Relaxed structures: Fm-3m Pt(100) on P-1 HfZrO4(101) [baddeleyite (-101)]

9 cells of Pt(100) on 2 of HfZrO4(101), with [01-2] along [11-1]; the film is strained by +4.7% and −4.0% in the plane and +0.3% along its normal. The learned potential PET-MAD placed the film on the substrate, for up to three pairs of terminations. DFT then relaxed up to 6 Å on each side of the interface, with the rest of the substrate held and the rest of the film rigid, and the same atoms of each slab alone.

The strained slab of Fm-3m Pt(100) alone (Pt54), relaxed in r2SCAN+rVV10:
54
Lattice="-5.1926 6.738 0 -5.1945 -6.738 0 0 0 23.04" pbc="T T F"
Pt -6.042 -3.359 6.682
Pt -8.351 -1.862 6.683
Pt -4.311 -1.112 6.682
Pt -6.619 0.385 6.682
Pt -2.579 1.135 6.683
Pt -8.927 1.881 6.682
Pt -4.886 2.633 6.683
Pt -7.194 4.129 6.682
Pt -5.464 6.374 6.683
Pt -5.758 -5.231 8.6
Pt -4.026 -2.984 8.598
Pt -6.334 -1.487 8.598
Pt -2.295 -0.738 8.599
Pt -8.642 0.01 8.599
Pt -4.603 0.759 8.598
Pt -6.911 2.257 8.598
Pt -2.871 3.005 8.6
Pt -5.179 4.503 8.6
Pt -3.744 -4.856 10.547
Pt -6.052 -3.359 10.548
Pt -2.014 -2.611 10.547
Pt -8.36 -1.862 10.548
Pt -4.321 -1.113 10.547
Pt -0.282 -0.364 10.548
Pt -6.629 0.384 10.547
Pt -2.59 1.133 10.548
Pt -4.898 2.63 10.548
Pt -5.769 -5.231 12.501
Pt -4.037 -2.985 12.501
Pt -6.345 -1.488 12.501
Pt -2.306 -0.739 12.501
Pt -8.653 0.009 12.501
Pt -4.614 0.758 12.501
Pt -6.922 2.255 12.501
Pt -2.882 3.004 12.501
Pt -5.19 4.501 12.501
Pt -3.751 -4.858 14.466
Pt -6.059 -3.361 14.466
Pt -2.02 -2.612 14.466
Pt -8.367 -1.864 14.466
Pt -4.328 -1.115 14.466
Pt -0.288 -0.366 14.466
Pt -6.636 0.382 14.466
Pt -2.596 1.131 14.466
Pt -4.904 2.628 14.466
Pt -5.774 -5.234 16.383
Pt -4.042 -2.989 16.383
Pt -6.35 -1.491 16.383
Pt -2.311 -0.743 16.383
Pt -8.658 0.006 16.383
Pt -4.619 0.755 16.383
Pt -6.927 2.252 16.383
Pt -2.887 3.001 16.383
Pt -5.195 4.498 16.383

The interface (Hf20O80Pt54Zr20), relaxed in r2SCAN+rVV10:
174
Lattice="-5.1926 6.738 0 -5.1945 -6.738 0 0 0 44.8" pbc="T T F"
O -7.33 -0.894 6.777
O -2.136 -0.894 6.777
O -6.521 -4.644 7.678
Hf -7.572 -2.681 7.704
Hf -2.378 -2.681 7.704
O -6.52 2.094 7.678
O -3.775 -4.301 7.883
O -3.774 2.437 7.883
Hf -7.829 0.579 8.086
Hf -2.635 0.579 8.086
O -8.726 -1.416 8.717
O -3.533 -1.416 8.717
O -6.084 -2.471 8.946
O -6.083 4.267 8.946
Zr -5.306 -4.444 9.38
Zr -5.305 2.293 9.38
O -6.433 0.296 9.59
O -1.24 0.296 9.59
O -9.071 0.764 9.906
O -3.878 0.764 9.906
Zr -4.939 -1.182 10.13
Zr -4.938 5.556 10.13
O -4.269 -3.14 10.666
O -4.268 3.598 10.666
O -6.863 -4.274 10.869
O -6.862 2.464 10.869
Hf -7.533 0.568 11.496
Hf -2.339 0.568 11.496
O -6.513 -1.433 11.658
O -1.319 -1.433 11.658
O -8.999 -0.957 11.923
O -3.806 -0.957 11.923
Hf -7.954 -2.972 12.028
Hf -2.76 -2.972 12.028
O -8.608 1.837 12.67
O -3.414 1.837 12.67
O -6.02 0.728 12.861
O -0.827 0.728 12.861
Zr -5.375 -1.217 13.506
Zr -5.374 5.521 13.506
O -6.428 -3.198 13.645
O -6.427 3.54 13.645
O -3.883 -2.722 13.888
O -3.882 4.016 13.888
Zr -4.937 -4.703 14.028
Zr -4.936 2.035 14.028
O -9.484 0.089 14.673
O -4.29 0.089 14.673
O -6.897 -1.02 14.864
O -1.703 -1.02 14.864
Hf -7.547 -2.972 15.476
Hf -2.353 -2.972 15.476
O -6.513 -4.956 15.623
O -6.512 1.782 15.623
O -3.812 -4.47 15.878
O -3.811 2.268 15.878
Hf -7.97 0.285 16.026
Hf -2.777 0.285 16.026
O -8.621 -1.668 16.638
O -3.427 -1.668 16.638
O -6.034 -2.777 16.829
O -6.033 3.961 16.829
Zr -5.388 -4.722 17.474
Zr -5.387 2.016 17.474
O -6.441 0.034 17.613
O -1.247 0.034 17.613
O -9.089 0.511 17.857
O -3.895 0.511 17.857
Zr -4.949 -1.471 17.996
Zr -4.948 5.267 17.996
O -4.303 -3.416 18.641
O -4.302 3.322 18.641
O -6.909 2.213 18.832
O -1.715 2.213 18.832
Hf -7.559 0.26 19.444
Hf -2.366 0.26 19.444
O -6.525 -1.723 19.592
O -1.331 -1.723 19.592
O -9.018 -1.237 19.846
O -3.824 -1.237 19.846
Hf -2.79 -3.221 19.994
Hf -2.789 3.517 19.994
O -8.633 1.565 20.606
O -3.44 1.565 20.606
O -6.046 0.456 20.797
O -0.852 0.456 20.797
Zr -5.396 -1.478 21.451
Zr -5.393 5.258 21.455
O -6.461 -3.454 21.592
O -6.457 3.278 21.585
O -3.92 -3.011 21.834
O -3.913 3.748 21.818
Zr -4.969 -4.986 21.957
Zr -4.965 1.764 21.953
O -4.294 -0.166 22.579
O -9.497 -0.147 22.597
O -6.884 -1.298 22.861
O -1.696 -1.323 22.86
Hf -7.587 -3.23 23.422
Hf -7.594 3.506 23.424
O -6.564 1.559 23.549
O -1.375 1.565 23.539
O -3.891 2.027 23.821
O -3.893 -4.743 23.908
Hf -7.975 0.014 24.037
Hf -2.808 0.017 24.012
O -3.578 -1.958 24.528
O -8.759 -1.895 24.475
O -6.238 -3.109 24.976
O -6.276 3.65 24.973
Zr -5.404 -5.05 25.369
O -6.449 -0.185 25.441
O -1.201 -0.148 25.4
Zr -5.389 1.688 25.39
O -3.956 0.246 25.708
Zr -5.028 5.039 25.843
Zr -5.044 -1.63 25.882
O -9.113 0.248 25.892
O -4.22 3.122 26.338
O -4.437 -3.58 26.745
Pt -8.827 -0.026 28.026
Pt -3.034 -2.914 28.134
Pt -5.67 -4.484 28.165
Pt -6.619 1.567 28.175
Pt -7.178 -2.186 28.32
Pt -2.7 0.791 28.3
Pt -4.339 3.065 28.308
Pt -4.968 -0.667 28.438
Pt -6.091 5.37 28.35
Pt -8.787 1.936 30.109
Pt -5.265 -2.6 30.241
Pt -7.088 -0.237 30.208
Pt -0.685 0.54 30.201
Pt -6.513 3.457 30.205
Pt -4.158 5.015 30.204
Pt -2.992 -1.037 30.257
Pt -4.758 1.285 30.291
Pt -2.433 2.714 30.258
Pt -5.72 -4.368 32.204
Pt -3.393 -2.885 32.177
Pt -7.461 -2.116 32.169
Pt -1.079 -1.358 32.17
Pt -5.163 -0.639 32.181
Pt -9.181 0.15 32.175
Pt -2.849 0.865 32.202
Pt -6.889 1.629 32.181
Pt -4.582 3.162 32.205
Pt -3.77 -4.727 34.136
Pt -5.5 -2.481 34.136
Pt -3.192 -0.983 34.136
Pt -7.231 -0.235 34.136
Pt -0.883 0.514 34.136
Pt -4.923 1.263 34.136
Pt -2.614 2.76 34.136
Pt -6.654 3.509 34.136
Pt -4.345 5.006 34.136
Pt -5.792 -4.351 36.101
Pt -3.483 -2.854 36.101
Pt -7.522 -2.105 36.101
Pt -1.175 -1.356 36.101
Pt -5.214 -0.608 36.101
Pt -9.253 0.141 36.101
Pt -2.905 0.89 36.101
Pt -6.945 1.638 36.101
Pt -4.636 3.136 36.101
Pt -3.775 -4.723 38.018
Pt -5.505 -2.478 38.018
Pt -3.197 -0.98 38.018
Pt -7.236 -0.232 38.018
Pt -0.888 0.517 38.018
Pt -4.928 1.266 38.018
Pt -2.619 2.763 38.018
Pt -6.659 3.512 38.018
Pt -4.35 5.009 38.018
